Relaxed surfaces of YNb2Pd9 (I4/mmm)

Miller indices refer to the conventional cell with roughly a = 4.0 Å, c = 24.5 Å. A slab's termination, or an adsorbate's site, needn't be the most stable one. Unless it was free, the lattice is the bulk crystal's, which may come from another functional.

A (001) slab (2 Nb, 9 Pd and 1 Y atoms), relaxed in RPBE with the first 4 atoms held:
12
Lattice="4.0328 0 0 0 4.0328 0 0 0 25.3898" pbc="T T F"
Pd 2.016 0 11.564
Pd 0 2.016 11.564
Pd 2.016 2.016 13.535
Nb 0 0 13.593
Pd 2.016 0 7.709
Pd 0 2.016 7.709
Pd 0 0 9.55
Nb 2.016 2.016 9.571
Pd 2.016 0 15.503
Pd 0 2.016 15.503
Pd 0 0 17.626
Y 2.016 2.016 17.758

A (001) slab with C added as an adsorbate (1 C, 4 Nb, 18 Pd and 2 Y atoms), relaxed in RPBE with the first 16 atoms held:
25
Lattice="4.0328 4.0328 0 -4.0328 4.0328 0 0 0 25.3898" pbc="T T F"
Y -2.016 2.016 6.382
Y 2.016 2.016 6.382
Pd 0 0 6.514
Pd 0 4.033 6.514
Pd 0 2.016 8.637
Pd -2.016 4.033 8.637
Pd 2.016 4.033 8.637
Pd 0 6.049 8.637
Nb 0 0 10.547
Nb 0 4.033 10.547
Pd -2.016 2.016 10.604
Pd 2.016 2.016 10.604
Pd 0 2.016 12.576
Pd -2.016 4.033 12.576
Pd 2.016 4.033 12.576
Pd 0 6.049 12.576
Nb -2.017 2.016 14.523
Nb 2.016 2.016 14.523
Pd 0 0 14.554
Pd 0 4.032 14.615
Pd 0 2.026 16.515
Pd -2.007 4.032 16.515
Pd 2.005 4.033 16.514
Pd 0 6.038 16.514
C 4.032 4.032 16.79

A (001) slab with C added as an adsorbate (1 C, 4 Nb, 18 Pd and 2 Y atoms), relaxed in RPBE with the first 16 atoms held:
25
Lattice="4.0328 4.0328 0 -4.0328 4.0328 0 0 0 25.3898" pbc="T T F"
Y -2.016 2.016 6.382
Y 2.016 2.016 6.382
Pd 0 0 6.514
Pd 0 4.033 6.514
Pd 0 2.016 8.637
Pd -2.016 4.033 8.637
Pd 2.016 4.033 8.637
Pd 0 6.049 8.637
Nb 0 0 10.547
Nb 0 4.033 10.547
Pd -2.016 2.016 10.604
Pd 2.016 2.016 10.604
Pd 0 2.016 12.576
Pd -2.016 4.033 12.576
Pd 2.016 4.033 12.576
Pd 0 6.049 12.576
Nb -2.016 2.016 14.494
Pd 0 0 14.628
Nb 2.017 2.016 14.563
Pd 0 4.033 14.628
C -2.017 2.016 16.521
Pd 0.059 2.016 16.602
Pd 2.016 3.974 16.602
Pd -2.017 4.092 16.602
Pd -0.059 6.049 16.602

A (001) slab with Nb2Pd8 beyond the crystal's formula (4 Nb, 17 Pd and 1 Y atoms), relaxed in r2SCAN:
22
Lattice="3.9696 0 0 0 3.9696 0 0 0 35.2043" pbc="T T F"
Pd 1.985 0 7.713
Pd 0 1.985 7.713
Pd 0 0 9.526
Nb 1.985 1.985 9.56
Pd 1.985 0 11.51
Pd 0 1.985 11.51
Nb 0 0 13.525
Pd 1.985 1.985 13.461
Pd 1.985 0 15.382
Pd 0 1.985 15.382
Pd 0 0 17.602
Y 1.985 1.985 17.602
Pd 1.985 0 19.822
Pd 0 1.985 19.822
Nb 0 0 21.679
Pd 1.985 1.985 21.743
Pd 1.985 0 23.694
Pd 0 1.985 23.694
Nb 1.985 1.985 25.644
Pd 0 0 25.678
Pd 1.985 0 27.491
Pd 0 1.985 27.491

A (001) slab with Pd2 beyond the crystal's formula (2 Nb, 11 Pd and 1 Y atoms), relaxed in r2SCAN:
14
Lattice="3.9696 0 0 0 3.9696 0 0 0 27.473" pbc="T T F"
Pd 1.985 0 7.784
Pd 0 1.985 7.784
Pd 0 0 9.589
Nb 1.985 1.985 9.668
Pd 1.985 0 11.538
Pd 0 1.985 11.538
Y 0 0 13.736
Pd 1.985 1.985 13.736
Pd 1.985 0 15.935
Pd 0 1.985 15.935
Nb 1.985 1.985 17.805
Pd 0 0 17.884
Pd 1.985 0 19.689
Pd 0 1.985 19.689

A (001) slab with PdY beyond the crystal's formula (2 Nb, 10 Pd and 2 Y atoms), relaxed in r2SCAN:
14
Lattice="3.9696 0 0 0 3.9696 0 0 0 27.473" pbc="T T F"
Y 0 0 7.608
Pd 1.985 1.985 7.798
Pd 1.985 0 9.856
Pd 0 1.985 9.856
Pd 0 0 11.774
Nb 1.985 1.985 11.76
Pd 1.985 0 13.736
Pd 0 1.985 13.736
Nb 0 0 15.713
Pd 1.985 1.985 15.699
Pd 1.985 0 17.617
Pd 0 1.985 17.617
Pd 0 0 19.675
Y 1.985 1.985 19.865

A (001) slab with Pd4 beyond the crystal's formula (4 Nb, 22 Pd and 2 Y atoms), relaxed in r2SCAN:
28
Lattice="5.6139 0 0 0 5.6139 0 0 0 27.473" pbc="T T F"
Y 2.807 2.807 7.636
Pd 0 0 7.915
Pd 2.807 0 7.863
Pd 0 2.807 7.864
Pd 1.399 1.399 9.883
Pd 4.215 1.399 9.883
Pd 1.399 4.215 9.883
Pd 4.215 4.215 9.883
Nb 2.807 0 11.749
Pd 2.807 2.807 11.743
Pd 0 0 11.804
Nb 0 2.807 11.759
Pd 1.403 1.407 13.736
Pd 4.21 1.407 13.736
Pd 1.403 4.207 13.736
Pd 4.21 4.207 13.736
Nb 0 0 15.724
Pd 2.807 0 15.669
Pd 0 2.807 15.73
Nb 2.807 2.807 15.714
Pd 1.408 1.399 17.59
Pd 4.206 1.399 17.59
Pd 1.408 4.215 17.59
Pd 4.206 4.215 17.59
Pd 0 0 19.61
Pd 2.807 0 19.558
Pd 2.807 2.807 19.609
Y 0 2.807 19.837

A (001) slab with Pd4Y2 beyond the crystal's formula (2 Nb, 13 Pd and 3 Y atoms), relaxed in r2SCAN:
18
Lattice="3.9696 0 0 0 3.9696 0 0 0 31.4776" pbc="T T F"
Y 0 0 7.479
Pd 1.985 1.985 7.669
Pd 1.985 0 9.691
Pd 0 1.985 9.691
Pd 0 0 11.593
Nb 1.985 1.985 11.663
Pd 1.985 0 13.521
Pd 0 1.985 13.521
Y 0 0 15.739
Pd 1.985 1.985 15.739
Pd 1.985 0 17.956
Pd 0 1.985 17.956
Nb 1.985 1.985 19.815
Pd 0 0 19.885
Pd 1.985 0 21.787
Pd 0 1.985 21.787
Pd 1.985 1.985 23.809
Y 0 0 23.999
